Relaxed structures: P63/mmc WSe2(0001) on R-3 CaSnF6(01-12)

6 cells of WSe2(0001) on 2 of CaSnF6(01-12), with [1-100] along [01-1-1]; the film is strained by +4.6% and +3.0% in the plane and −1.5% along its normal. The learned potential PET-MAD placed the film on the substrate, for up to three pairs of terminations. DFT then relaxed up to 6 Å on each side of the interface, with the rest of the substrate held and the rest of the film rigid, and the same atoms of each slab alone.

The interface (10 Ca, 60 F, 48 Se, 10 Sn and 24 W atoms), relaxed in r2SCAN+rVV10:
152
Lattice="0 5.8886 0 -10.3526 0 0 0 0 57.6" pbc="T T F"
F -6.839 5.85 6.662
F -1.663 5.85 6.662
F -9.321 0.696 7.843
F -4.145 0.696 7.843
F -8.59 3.859 7.779
F -3.414 3.859 7.779
Sn -7.704 5.557 8.35
Sn -2.528 5.557 8.35
Ca -10.288 2.577 8.466
Ca -5.112 2.577 8.466
F -6.913 1.381 9.006
F -1.737 1.381 9.006
F -6.169 4.454 8.971
F -0.992 4.454 8.971
F -8.467 5.275 10.16
F -3.291 5.275 10.16
F -9.539 2.3 10.517
F -4.363 2.3 10.517
F -5.976 0.304 11.7
F -0.799 0.304 11.7
F -6.762 3.021 11.708
F -1.585 3.021 11.708
Sn -5.176 2.008 12.293
Sn 0 2.008 12.293
Ca -7.764 4.952 12.293
Ca -2.588 4.952 12.293
F -8.758 0.998 12.883
F -3.581 0.998 12.883
F -9.552 3.715 12.888
F -4.375 3.715 12.888
F -5.97 1.703 14.078
F -0.794 1.703 14.078
F -6.971 4.588 14.37
F -1.794 4.588 14.37
F -8.566 2.576 15.56
F -3.389 2.576 15.56
F -9.36 5.292 15.566
F -4.183 5.292 15.566
Ca -5.176 1.338 16.155
Ca 0 1.338 16.155
Sn -7.764 4.283 16.155
Sn -2.588 4.283 16.155
F -6.169 3.274 16.745
F -0.993 3.274 16.745
F -6.963 0.101 16.751
F -1.787 0.101 16.751
F -8.558 3.978 17.941
F -3.382 3.978 17.941
F -9.559 0.974 18.233
F -4.382 0.974 18.233
F -6.771 1.678 19.429
F -1.595 1.678 19.429
F -5.978 4.851 19.423
F -0.801 4.851 19.423
Sn -5.176 0.669 20.018
Sn 0 0.669 20.018
Ca -7.764 3.614 20.018
Ca -2.588 3.614 20.018
F -9.575 2.403 20.552
F -4.383 2.372 20.605
F -8.75 5.549 20.56
F -3.564 5.572 20.563
F -5.936 0.381 21.819
F -0.716 0.36 21.836
F -1.784 3.077 22.082
F -7.032 3.459 22.18
F -8.593 1.363 22.89
F -4.089 4.107 22.956
F -3.531 1.333 23.512
F -9.291 4.159 23.641
Ca -10.275 0.28 23.949
Sn -7.804 2.879 23.903
Sn -2.64 3.081 23.857
Ca -5.212 5.775 23.861
F -1.673 4.777 24.277
F -6.244 1.778 24.394
F -1.164 2.013 24.608
F -6.846 4.423 24.721
F -8.815 1.998 25.328
F -3.658 3.341 25.473
Se -10.31 1.072 27.94
Se -6.854 1.079 27.937
Se -3.409 1.076 27.93
Se -8.58 4.032 27.941
Se -5.146 4.038 27.948
Se -1.675 4.029 27.936
W -8.581 2.058 29.555
W -5.131 2.061 29.557
W -1.683 2.058 29.553
W -10.309 4.998 29.568
W -6.86 5.008 29.572
W -3.405 5 29.559
Se -10.309 1.084 31.18
Se -6.856 1.09 31.186
Se -3.405 1.082 31.178
Se -8.583 4.021 31.188
Se -5.129 4.026 31.187
Se -1.683 4.021 31.185
Se -8.575 2.047 34.411
Se -5.124 2.047 34.411
Se -1.673 2.047 34.411
Se -10.3 4.991 34.411
Se -6.85 4.991 34.411
Se -3.399 4.991 34.411
W -10.3 1.07 36.036
W -6.849 1.07 36.036
W -3.398 1.07 36.036
W -8.575 4.014 36.036
W -5.124 4.014 36.036
W -1.673 4.014 36.036
Se -8.575 2.047 37.661
Se -5.124 2.047 37.661
Se -1.673 2.047 37.661
Se -10.301 4.992 37.661
Se -6.85 4.992 37.661
Se -3.399 4.992 37.661
Se -10.3 1.072 40.852
Se -6.849 1.072 40.852
Se -3.398 1.072 40.852
Se -8.575 4.016 40.852
Se -5.124 4.016 40.852
Se -1.673 4.016 40.852
W -8.574 2.049 42.477
W -5.123 2.049 42.477
W -1.673 2.049 42.477
W -10.3 4.993 42.477
W -6.849 4.993 42.477
W -3.398 4.993 42.477
Se -10.301 1.072 44.102
Se -6.85 1.072 44.102
Se -3.399 1.072 44.102
Se -8.575 4.017 44.102
Se -5.125 4.017 44.102
Se -1.674 4.017 44.102
Se -8.565 2.029 47.445
Se -5.115 2.029 47.445
Se -1.664 2.029 47.445
Se -10.291 4.974 47.445
Se -6.84 4.974 47.445
Se -3.389 4.974 47.445
W -10.292 1.054 49.065
W -6.841 1.054 49.065
W -3.39 1.054 49.065
W -8.567 3.999 49.065
W -5.116 3.999 49.065
W -1.665 3.999 49.065
Se -8.565 2.031 50.689
Se -5.114 2.031 50.689
Se -1.663 2.031 50.689
Se -10.29 4.975 50.689
Se -6.84 4.975 50.689
Se -3.389 4.975 50.689

The strained slab of P63/mmc WSe2(0001) alone (48 Se and 24 W atoms), relaxed in r2SCAN+rVV10:
72
Lattice="0 5.8886 0 -10.3526 0 0 0 0 36" pbc="T T F"
Se -10.263 1.101 6.601
Se -6.812 1.101 6.601
Se -3.362 1.101 6.601
Se -8.538 4.045 6.601
Se -5.087 4.046 6.601
Se -1.636 4.045 6.601
W -8.538 2.078 8.223
W -5.087 2.078 8.223
W -1.636 2.077 8.223
W -10.263 5.022 8.222
W -6.812 5.022 8.223
W -3.361 5.022 8.223
Se -10.263 1.101 9.847
Se -6.812 1.101 9.847
Se -3.362 1.101 9.847
Se -8.538 4.045 9.847
Se -5.087 4.045 9.847
Se -1.636 4.045 9.847
Se -8.547 2.053 13.157
Se -5.097 2.053 13.157
Se -1.646 2.053 13.157
Se -10.273 4.997 13.157
Se -6.822 4.997 13.157
Se -3.371 4.997 13.157
W -10.273 1.076 14.782
W -6.822 1.076 14.782
W -3.371 1.076 14.782
W -8.547 4.021 14.782
W -5.096 4.021 14.782
W -1.645 4.021 14.782
Se -8.548 2.054 16.407
Se -5.097 2.054 16.407
Se -1.646 2.054 16.407
Se -10.273 4.998 16.407
Se -6.822 4.998 16.407
Se -3.372 4.998 16.407
Se -10.273 1.078 19.598
Se -6.822 1.078 19.598
Se -3.371 1.078 19.598
Se -8.547 4.023 19.598
Se -5.096 4.023 19.598
Se -1.645 4.023 19.598
W -8.547 2.055 21.223
W -5.096 2.055 21.223
W -1.645 2.055 21.223
W -10.272 5 21.223
W -6.822 5 21.223
W -3.371 5 21.223
Se -10.273 1.079 22.848
Se -6.822 1.079 22.848
Se -3.372 1.079 22.848
Se -8.548 4.023 22.848
Se -5.097 4.023 22.848
Se -1.646 4.023 22.848
Se -8.538 2.036 26.191
Se -5.087 2.036 26.191
Se -1.636 2.036 26.191
Se -10.263 4.98 26.191
Se -6.813 4.98 26.191
Se -3.362 4.98 26.191
W -10.265 1.061 27.811
W -6.814 1.061 27.811
W -3.363 1.061 27.811
W -8.539 4.005 27.811
W -5.088 4.005 27.811
W -1.637 4.005 27.811
Se -8.537 2.037 29.435
Se -5.087 2.037 29.435
Se -1.636 2.037 29.435
Se -10.263 4.982 29.435
Se -6.812 4.982 29.435
Se -3.361 4.982 29.435
